Relaxed structures from a DFT study of Sn(NMe2)4 adsorbed on bare β-Ga2O3(010)

They can include metastable forms and reference structures, such as a clean host or a free molecule. Learned potentials proposed many of the starting structures, and made any amorphous part.

A slab (C8Ga48H24N4O72Sn), relaxed in r2SCAN+rVV10 with the first 40 atoms held:
157
Lattice="11.595 0 0 -2.9132 11.8541 0 0 0 32" pbc="T T F"
O 1.456 0.069 5.014
O 7.253 0.069 5.014
O 1.499 3.641 5.036
O 7.296 3.641 5.036
O 4.134 3.983 5
O 9.931 3.983 5
O -1.263 7.878 5.001
O 4.535 7.878 5.001
O 1.372 8.219 5.035
O 7.17 8.219 5.035
O 1.415 11.791 5.014
O 7.213 11.791 5.014
Ga 1.415 1.8 5.404
Ga 7.213 1.8 5.404
Ga -0.049 4.481 5.366
Ga 5.748 4.481 5.366
Ga 2.92 7.38 5.366
Ga 8.718 7.38 5.366
Ga 1.456 10.06 5.404
Ga 7.253 10.06 5.404
Ga 4.34 0.983 6.488
Ga 10.137 0.983 6.488
Ga 3.006 4.064 6.47
Ga 8.803 4.064 6.47
Ga -0.135 7.796 6.471
Ga 5.663 7.796 6.471
Ga -1.469 10.877 6.488
Ga 4.329 10.877 6.488
O 0.099 5.854 6.574
O 5.896 5.854 6.574
O 2.772 6.006 6.574
O 8.57 6.006 6.574
O 0.068 2.008 6.723
O 5.866 2.008 6.723
O 2.818 2.07 6.684
O 8.616 2.07 6.684
O 0.053 9.79 6.684
O 5.85 9.79 6.684
O 2.803 9.852 6.723
O 8.6 9.852 6.723
O 9.977 4.063 8.044
O -1.313 7.802 8.04
O 7.288 0.013 8.075
O 10.099 0.036 8.137
O 1.568 3.872 8.141
O 7.35 3.883 8.124
O 4.18 4.078 8.105
O 4.489 7.764 8.065
O 1.327 7.976 8.104
O 7.111 7.977 8.135
O -1.42 11.85 8.108
O 1.373 11.848 8.06
Ga 1.321 1.901 8.229
Ga 7.127 1.913 8.244
Ga 0.007 4.893 8.168
Ga 5.799 4.94 8.22
Ga 2.868 6.915 8.202
Ga 8.669 6.951 8.187
Ga 1.55 9.945 8.233
Ga 7.342 9.975 8.264
Ga 8.785 4.027 9.527
Ga -0.111 7.848 9.51
Ga 4.341 0.992 9.556
Ga 3.004 4.03 9.622
O 0.081 5.942 9.64
Ga 5.68 7.843 9.55
O 0.119 9.819 9.645
O 5.903 9.791 9.629
Ga -1.435 10.843 9.644
Ga 4.372 10.841 9.57
Ga 10.125 1.007 9.704
O 0.139 1.898 9.735
O 5.942 1.877 9.738
O 8.564 2.044 9.684
O 2.783 2.07 9.669
O 2.886 5.93 9.738
O 8.599 5.928 9.684
O 2.74 10.018 9.716
O 5.784 5.909 9.775
O 8.54 10.002 9.751
O 10.066 3.984 11.003
O -1.378 7.878 10.998
O 1.389 8.018 11.033
O 1.507 3.902 11.142
O 7.296 3.871 11.102
O 4.46 8.009 11.098
O 4.26 0.143 11.194
Ga 1.365 1.894 11.219
Ga -0.026 5.005 11.232
O 7.235 8.018 11.158
O 4.504 11.749 11.2
O -1.366 11.843 11.211
O 10.116 0.059 11.336
Ga 7.195 1.844 11.327
O 4.204 3.793 11.305
Ga 8.709 6.864 11.301
Ga 2.916 6.979 11.297
Ga 1.567 10.034 11.301
Ga 5.738 4.893 11.379
Ga 7.547 9.975 11.417
Ga 4.409 1.738 12.182
Ga 8.739 4.103 12.33
Ga -0.036 7.787 12.294
Ga 4.369 10.312 12.34
Ga 5.819 7.717 12.396
Ga 2.663 4.198 12.634
O 0.1 9.59 12.644
O 2.732 2.129 12.733
O 8.686 2.279 12.657
O 0.053 6.051 12.707
O 2.738 9.887 12.749
Ga -1.318 10.756 12.707
Ga 10.15 1.187 12.793
O 6.031 1.952 12.78
O 0.196 2.061 12.759
O 8.734 5.824 12.791
O 2.966 5.97 12.764
O 5.85 5.994 12.815
O 5.925 9.548 12.831
O 8.668 10.007 12.863
H 1.219 11.309 13.752
N -0.804 11.678 14.424
N 1.979 3.841 14.514
H 3.916 1.001 14.622
Sn 1.118 1.765 14.583
H 0.101 4.824 14.648
C 0.689 11.813 14.56
N 10.437 0.972 14.718
H 7.518 10.71 14.685
H 1.5 5.86 14.829
H 3.966 3.154 14.9
H 9.914 3.007 15.107
C 1.097 4.878 15.085
H -2.256 10.298 15.141
H 8.561 1.874 15.168
H 3.685 4.874 15.207
C 3.242 3.876 15.289
H -0.584 9.787 15.324
C 7.18 11.526 15.321
C 9.621 1.997 15.409
C -1.261 10.641 15.4
H 6.089 11.447 15.416
H 1.013 11.326 15.48
H 1.05 4.775 16.17
H 3.058 3.657 16.344
H 7.611 11.45 16.325
H -1.253 11.014 16.422
H 9.752 1.899 16.488
N 1.194 1.742 16.682
H 3.046 0.722 16.8
H -0.325 3.192 16.968
C 2.359 1.293 17.416
C 0.455 2.671 17.514
H 2.932 2.132 17.844
H 1.111 3.439 17.959
H 2.06 0.653 18.261
H -0.021 2.139 18.354

A slab (C8Ga48H24N4O72Sn), relaxed in r2SCAN+rVV10 with the first 40 atoms held:
157
Lattice="11.595 0 0 -2.9132 11.8541 0 0 0 32" pbc="T T F"
O 1.456 0.069 5.014
O 7.253 0.069 5.014
O 1.499 3.641 5.036
O 7.296 3.641 5.036
O 4.134 3.983 5
O 9.931 3.983 5
O -1.263 7.878 5.001
O 4.535 7.878 5.001
O 1.372 8.219 5.035
O 7.17 8.219 5.035
O 1.415 11.791 5.014
O 7.213 11.791 5.014
Ga 1.415 1.8 5.404
Ga 7.213 1.8 5.404
Ga -0.049 4.481 5.366
Ga 5.748 4.481 5.366
Ga 2.92 7.38 5.366
Ga 8.718 7.38 5.366
Ga 1.456 10.06 5.404
Ga 7.253 10.06 5.404
Ga 4.34 0.983 6.488
Ga 10.137 0.983 6.488
Ga 3.006 4.064 6.47
Ga 8.803 4.064 6.47
Ga -0.135 7.796 6.471
Ga 5.663 7.796 6.471
Ga -1.469 10.877 6.488
Ga 4.329 10.877 6.488
O 0.099 5.854 6.574
O 5.896 5.854 6.574
O 2.772 6.006 6.574
O 8.57 6.006 6.574
O 0.068 2.008 6.723
O 5.866 2.008 6.723
O 2.818 2.07 6.684
O 8.616 2.07 6.684
O 0.053 9.79 6.684
O 5.85 9.79 6.684
O 2.803 9.852 6.723
O 8.6 9.852 6.723
O 9.98 4.054 8.039
O -1.309 7.798 8.044
O 7.298 0.013 8.059
O 10.089 0.01 8.108
O 1.556 3.881 8.137
O 7.338 3.882 8.106
O 4.181 4.096 8.065
O 4.487 7.783 8.101
O 1.318 7.977 8.121
O 7.099 7.991 8.141
O -1.431 11.824 8.139
O 1.38 11.848 8.074
Ga 7.117 1.914 8.236
Ga -0.003 4.907 8.186
Ga 5.8 4.948 8.204
Ga 2.869 6.921 8.217
Ga 8.66 6.97 8.166
Ga 1.54 9.949 8.241
Ga 7.348 9.959 8.229
Ga 1.326 1.885 8.267
Ga 2.989 4.017 9.548
Ga 8.775 4.007 9.509
Ga -0.114 7.832 9.525
Ga 4.295 1.017 9.572
Ga 10.102 1.013 9.647
O 8.548 2.037 9.648
O 2.767 2.07 9.629
O 8.585 5.913 9.632
Ga 5.655 7.835 9.624
Ga 4.323 10.88 9.56
O 5.934 1.823 9.725
O 0.063 5.929 9.683
O 5.78 5.936 9.739
O 0.102 9.819 9.681
O 5.885 9.795 9.673
O 2.723 9.988 9.734
O 8.528 9.968 9.737
Ga -1.458 10.857 9.709
O 0.13 1.851 9.759
O 2.881 5.949 9.77
O 7.266 3.841 11.031
O 10.038 3.986 11
O -1.401 7.879 10.998
O 4.207 3.861 11.1
O 1.361 7.981 11.087
O 7.169 7.961 11.135
O 10.024 0.016 11.216
O 4.159 0.113 11.203
O 1.426 3.839 11.161
Ga 8.699 6.852 11.218
Ga 7.296 9.97 11.216
O 4.405 11.685 11.218
Ga 7.098 1.804 11.318
Ga 5.75 4.892 11.301
Ga -0.045 4.994 11.3
O 4.45 8.081 11.275
Ga 1.462 10.018 11.319
Ga 1.119 1.881 11.429
Ga 2.926 6.97 11.371
O -1.452 11.795 11.35
Ga 4.244 10.03 12.138
Ga 4.296 1.546 12.344
Ga 8.688 4.079 12.287
Ga -0.071 7.754 12.323
Ga 2.844 4.147 12.393
O 8.562 2.276 12.636
O -0.028 9.58 12.639
Ga 9.98 1.111 12.709
O 8.581 5.815 12.697
Ga 6.08 7.662 12.665
O 5.923 1.98 12.757
O 2.74 2.314 12.829
O 2.802 5.871 12.808
O 5.682 5.913 12.766
O -0.088 6.035 12.791
O 5.914 9.67 12.762
O 8.44 9.814 12.769
O 2.623 9.876 12.768
Ga -1.504 10.649 12.796
O 0.002 1.843 12.877
H 7.478 0.904 14.085
H 4.688 11 14.3
N 9.475 0.198 14.407
H 8.772 7.183 14.538
N 6.816 8.002 14.545
C 7.996 0.107 14.62
Sn 7.527 10.1 14.609
H 1.274 1.054 14.705
N -1.758 10.794 14.753
H 7.515 6.08 15.041
H 4.768 8.414 14.993
H -1.311 8.722 14.974
H 5.251 6.713 15.103
C 7.85 7.117 15.111
H 0.094 9.79 15.073
H 11.01 1.426 15.221
C 1.636 0.222 15.31
H 2.733 0.236 15.277
C 5.57 7.74 15.309
C -0.96 9.689 15.344
C 9.981 1.153 15.43
H 9.372 2.06 15.386
H 7.782 0.204 15.684
H 8.019 7.383 16.161
H 1.335 0.354 16.352
H 9.898 0.723 16.428
H 5.737 7.853 16.38
H -1.039 9.676 16.431
H 5.162 9.971 16.542
N 7.278 10.059 16.699
C 5.946 10.198 17.259
H -2.346 10.479 17.311
H 5.757 11.217 17.641
C 8.233 10.511 17.683
H 8.04 11.543 18.029
H 5.819 9.517 18.115
H 8.188 9.867 18.575

A slab (C8Ga48H24N4O72Sn), relaxed in r2SCAN+rVV10 with the first 40 atoms held:
157
Lattice="11.595 0 0 -2.9132 11.8541 0 0 0 32" pbc="T T F"
O 1.456 0.069 5.014
O 7.253 0.069 5.014
O 1.499 3.641 5.036
O 7.296 3.641 5.036
O 4.134 3.983 5
O 9.931 3.983 5
O -1.263 7.878 5.001
O 4.535 7.878 5.001
O 1.372 8.219 5.035
O 7.17 8.219 5.035
O 1.415 11.791 5.014
O 7.213 11.791 5.014
Ga 1.415 1.8 5.404
Ga 7.213 1.8 5.404
Ga -0.049 4.481 5.366
Ga 5.748 4.481 5.366
Ga 2.92 7.38 5.366
Ga 8.718 7.38 5.366
Ga 1.456 10.06 5.404
Ga 7.253 10.06 5.404
Ga 4.34 0.983 6.488
Ga 10.137 0.983 6.488
Ga 3.006 4.064 6.47
Ga 8.803 4.064 6.47
Ga -0.135 7.796 6.471
Ga 5.663 7.796 6.471
Ga -1.469 10.877 6.488
Ga 4.329 10.877 6.488
O 0.099 5.854 6.574
O 5.896 5.854 6.574
O 2.772 6.006 6.574
O 8.57 6.006 6.574
O 0.068 2.008 6.723
O 5.866 2.008 6.723
O 2.818 2.07 6.684
O 8.616 2.07 6.684
O 0.053 9.79 6.684
O 5.85 9.79 6.684
O 2.803 9.852 6.723
O 8.6 9.852 6.723
O -1.334 7.767 8.041
O 10.095 0.022 8.111
O 7.356 3.917 8.095
O 4.132 4.137 8.094
O 9.982 4.117 8.055
O 4.47 7.752 8.091
O 1.307 7.944 8.137
O 7.065 7.97 8.123
O -1.422 11.833 8.117
O 1.417 11.823 8.054
O 4.389 11.848 8.096
Ga 7.141 1.913 8.216
O 1.511 3.891 8.197
Ga 5.782 4.922 8.188
Ga -0.003 4.971 8.217
Ga 2.853 6.891 8.226
Ga 8.627 6.958 8.176
Ga 1.553 9.918 8.24
Ga 7.338 9.961 8.197
Ga 1.314 1.893 8.298
Ga 4.32 1.068 9.494
O 2.793 2.07 9.55
Ga 8.79 4.085 9.521
Ga -0.207 7.858 9.548
Ga 10.093 1.052 9.648
O 8.563 2.123 9.605
Ga 2.945 3.982 9.615
Ga 5.632 7.809 9.593
O 0.117 9.738 9.614
O 8.587 9.862 9.634
Ga -1.405 10.81 9.633
Ga 4.408 10.841 9.628
O 5.89 1.996 9.664
O 5.767 5.899 9.739
O 0.059 5.984 9.748
O 8.586 5.995 9.713
O 5.933 9.758 9.684
O 2.847 9.865 9.669
O 0.159 1.807 9.832
O 2.806 5.933 9.803
O 10.024 4.045 11.021
O 1.245 11.792 10.973
O 7.28 0.068 11.075
O 7.245 3.893 11.067
O -1.393 7.975 11.14
Ga 7.403 10 11.098
O 7.037 11.836 11.121
Ga 7.133 1.954 11.182
O 4.144 3.81 11.175
O 4.462 7.924 11.2
O 7.075 7.961 11.234
O 1.421 3.787 11.337
Ga 5.666 4.824 11.251
Ga -0.014 4.97 11.342
Ga 8.677 6.917 11.336
Ga 1.899 10.019 11.283
O -1.485 11.572 11.322
Ga 2.883 6.956 11.363
O 1.439 8.154 11.376
Ga 0.993 1.655 11.587
Ga 4.213 1.1 12.363
Ga 8.709 4.102 12.356
Ga 5.746 7.565 12.513
Ga -0.062 7.778 12.535
O 2.651 1.903 12.584
O 8.499 2.307 12.593
Ga 2.85 3.926 12.569
Ga -1.698 10.211 12.557
Ga 9.738 0.874 12.806
O 5.911 1.491 12.773
O 5.665 5.726 12.825
O 8.595 5.84 12.786
O 2.992 5.893 12.826
O 0.047 6.025 12.804
O 8.183 9.851 12.756
O 2.688 10.396 12.883
Ga 4.018 11.616 12.908
O -0.215 1.605 12.952
O -0.287 9.417 13.284
O 5.635 11.646 13.675
H 6.444 3.749 14.309
H 2.185 8.046 14.265
N 5.48 7.886 14.354
H 3.892 9.281 14.396
N 3.151 3.908 14.487
H 1.297 4.952 14.622
Sn 4.274 5.864 14.599
H 7.321 6.844 14.647
H 4.73 2.503 14.68
H 1.173 3.178 14.73
H 7.425 8.62 14.741
C 4.812 9.06 14.933
H 5.47 9.929 14.886
C 1.768 4.053 15.021
C 6.817 7.747 14.994
H 3.102 1.882 15.068
C 3.77 2.745 15.135
H 7.683 4.62 15.23
H 0.93 7.239 15.232
C 6.696 4.125 15.302
C 1.931 7.708 15.273
N 5.678 5.009 15.815
N 2.928 6.81 15.801
H 1.838 8.617 15.886
H 6.823 3.246 15.953
H 4.556 8.832 15.971
H 1.79 4.11 16.11
H 6.694 7.701 16.076
H 3.955 2.968 16.19
C 5.987 5.483 17.142
C 2.615 6.372 17.139
H 7.023 5.851 17.217
H 1.569 6.035 17.224
H 3.251 5.539 17.448
H 5.329 6.302 17.439
H 5.879 4.681 17.891
H 2.75 7.182 17.874

A slab (C8Ga48H24N4O72Sn), relaxed in r2SCAN+rVV10 with the first 40 atoms held:
157
Lattice="11.595 0 0 -2.9132 11.8541 0 0 0 32" pbc="T T F"
O 1.456 0.069 5.014
O 7.253 0.069 5.014
O 1.499 3.641 5.036
O 7.296 3.641 5.036
O 4.134 3.983 5
O 9.931 3.983 5
O -1.263 7.878 5.001
O 4.535 7.878 5.001
O 1.372 8.219 5.035
O 7.17 8.219 5.035
O 1.415 11.791 5.014
O 7.213 11.791 5.014
Ga 1.415 1.8 5.404
Ga 7.213 1.8 5.404
Ga -0.049 4.481 5.366
Ga 5.748 4.481 5.366
Ga 2.92 7.38 5.366
Ga 8.718 7.38 5.366
Ga 1.456 10.06 5.404
Ga 7.253 10.06 5.404
Ga 4.34 0.983 6.488
Ga 10.137 0.983 6.488
Ga 3.006 4.064 6.47
Ga 8.803 4.064 6.47
Ga -0.135 7.796 6.471
Ga 5.663 7.796 6.471
Ga -1.469 10.877 6.488
Ga 4.329 10.877 6.488
O 0.099 5.854 6.574
O 5.896 5.854 6.574
O 2.772 6.006 6.574
O 8.57 6.006 6.574
O 0.068 2.008 6.723
O 5.866 2.008 6.723
O 2.818 2.07 6.684
O 8.616 2.07 6.684
O 0.053 9.79 6.684
O 5.85 9.79 6.684
O 2.803 9.852 6.723
O 8.6 9.852 6.723
O 4.188 4.071 8.045
O 9.995 4.095 8.03
O -1.323 7.783 8.039
O 4.306 0.022 8.103
O 10.092 0.011 8.123
O 1.573 3.872 8.11
O 7.366 3.887 8.1
O 4.481 7.808 8.087
O 1.303 7.977 8.106
O 4.376 11.838 8.078
Ga 1.339 1.864 8.239
Ga 7.129 1.895 8.228
Ga 0.028 4.914 8.184
Ga 5.807 4.914 8.174
Ga 2.859 6.943 8.199
Ga 8.652 6.949 8.185
O 7.109 8.003 8.169
Ga 1.531 9.966 8.242
O -1.433 11.799 8.155
Ga 7.379 9.963 8.256
Ga 2.983 4.015 9.526
Ga 8.825 4.048 9.505
Ga -0.131 7.821 9.511
Ga 4.326 1.058 9.613
O 8.595 2.092 9.609
Ga 5.635 7.839 9.598
Ga 4.335 10.769 9.558
Ga 10.128 1.034 9.656
O 0.143 1.895 9.712
O 5.931 1.937 9.719
O 2.742 2.039 9.655
O 0.102 5.925 9.687
O 2.89 5.942 9.72
O 5.859 5.946 9.678
O 8.564 5.946 9.696
O 0.109 9.785 9.662
O 5.922 9.776 9.721
O 2.731 9.926 9.723
Ga -1.432 10.84 9.748
O 8.528 9.985 9.8
O 7.439 0.03 10.972
O 4.274 3.869 10.976
O 10.074 4.023 10.996
O -1.397 7.846 10.988
O 7.325 3.826 11.072
O 1.557 3.859 11.123
O 1.414 7.967 11.123
O 4.187 0.058 11.177
Ga 7.244 1.886 11.204
Ga 5.791 4.859 11.18
O 4.527 7.857 11.233
O 10.121 0.119 11.27
Ga 1.242 1.883 11.305
Ga 0.039 4.954 11.3
Ga 2.929 6.904 11.337
Ga 8.667 6.907 11.295
Ga 1.516 9.953 11.315
Ga 7.287 10.077 11.276
O 7.169 8.084 11.368
O -1.431 11.783 11.38
Ga 8.765 4.135 12.326
Ga -0.071 7.713 12.315
Ga 3.017 4.11 12.357
Ga 5.812 7.452 12.549
Ga 4.403 1.196 12.598
O 8.646 2.319 12.64
O -0.054 9.529 12.55
Ga 3.994 11.2 12.579
O 6.191 1.23 12.848
Ga 10.165 1.257 12.77
O 0.166 2.051 12.768
O 3.023 2.325 12.804
O 5.815 5.674 12.754
O 2.925 5.83 12.799
O 8.662 5.859 12.777
O 0.009 5.999 12.781
O 2.646 10.082 12.784
O 5.641 10.418 12.944
Ga -1.44 10.703 12.912
O 8.37 10.03 13.003
H 3.824 0.269 14.32
N 6.036 8.105 14.368
H 4.019 8.806 14.396
Sn 6.926 10.163 14.442
N 9.886 0.517 14.587
H 7.747 0.679 14.559
H 2.353 1.273 14.599
H 4.202 7.066 14.657
H 7.872 7.086 14.664
N -0.913 11.066 14.71
C 2.826 0.346 14.909
C 4.636 8.047 14.886
H 0.707 9.682 14.9
H 6.445 6.15 15.075
C 6.882 7.149 15.119
H 0.319 0.646 15.182
C 8.599 0.936 15.186
H -0.908 8.996 15.161
H 8.572 2.023 15.3
C -0.289 9.885 15.313
H 10.981 2.137 15.402
C 10.948 1.046 15.473
H 3.183 0.423 15.945
H 4.616 8.184 15.966
H 8.495 0.481 16.177
H 6.964 7.472 16.16
H -0.197 10.037 16.396
H -2.374 10.366 16.447
H 10.736 0.752 16.504
N 7.147 10.137 16.49
H 5.094 10.028 16.946
C 8.448 9.942 17.087
H 8.694 8.885 17.285
C 6.066 9.782 17.378
H 6.045 8.719 17.674
H 8.49 10.471 18.05
H 6.164 10.366 18.305

The free adsorbate (C8H24N4Sn), relaxed in r2SCAN+rVV10:
37
C8H24N4Sn
Sn 0.003 -0.003 0.002
C 1.446 -0.444 2.628
N 0.15 -0.289 2.001
C -0.824 0.339 2.868
H 1.374 -1.121 3.49
H 1.862 0.507 2.999
H 2.162 -0.874 1.924
H -0.528 1.349 3.193
H -0.973 -0.264 3.774
H -1.79 0.418 2.364
C 0.242 2.339 -1.905
N 0.5 1.877 -0.557
C 1.653 2.508 0.047
H 0.002 3.411 -1.901
H -0.609 1.807 -2.334
H 1.104 2.204 -2.579
H 2.588 2.33 -0.509
H 1.509 3.596 0.1
H 1.796 2.147 1.068
C -2.483 -1.487 -0.804
N -1.886 -0.172 -0.704
C -2.858 0.875 -0.469
H -3.199 -1.518 -1.636
H -1.717 -2.241 -1.002
H -3.027 -1.788 0.106
H -3.551 0.949 -1.319
H -2.359 1.84 -0.359
H -3.47 0.701 0.431
C 1.647 -1.345 -2.123
N 1.243 -1.424 -0.735
C 1.177 -2.784 -0.242
H 1.703 -0.304 -2.447
H 0.962 -1.876 -2.804
H 2.644 -1.786 -2.255
H 2.174 -3.246 -0.262
H 0.512 -3.428 -0.842
H 0.822 -2.8 0.79
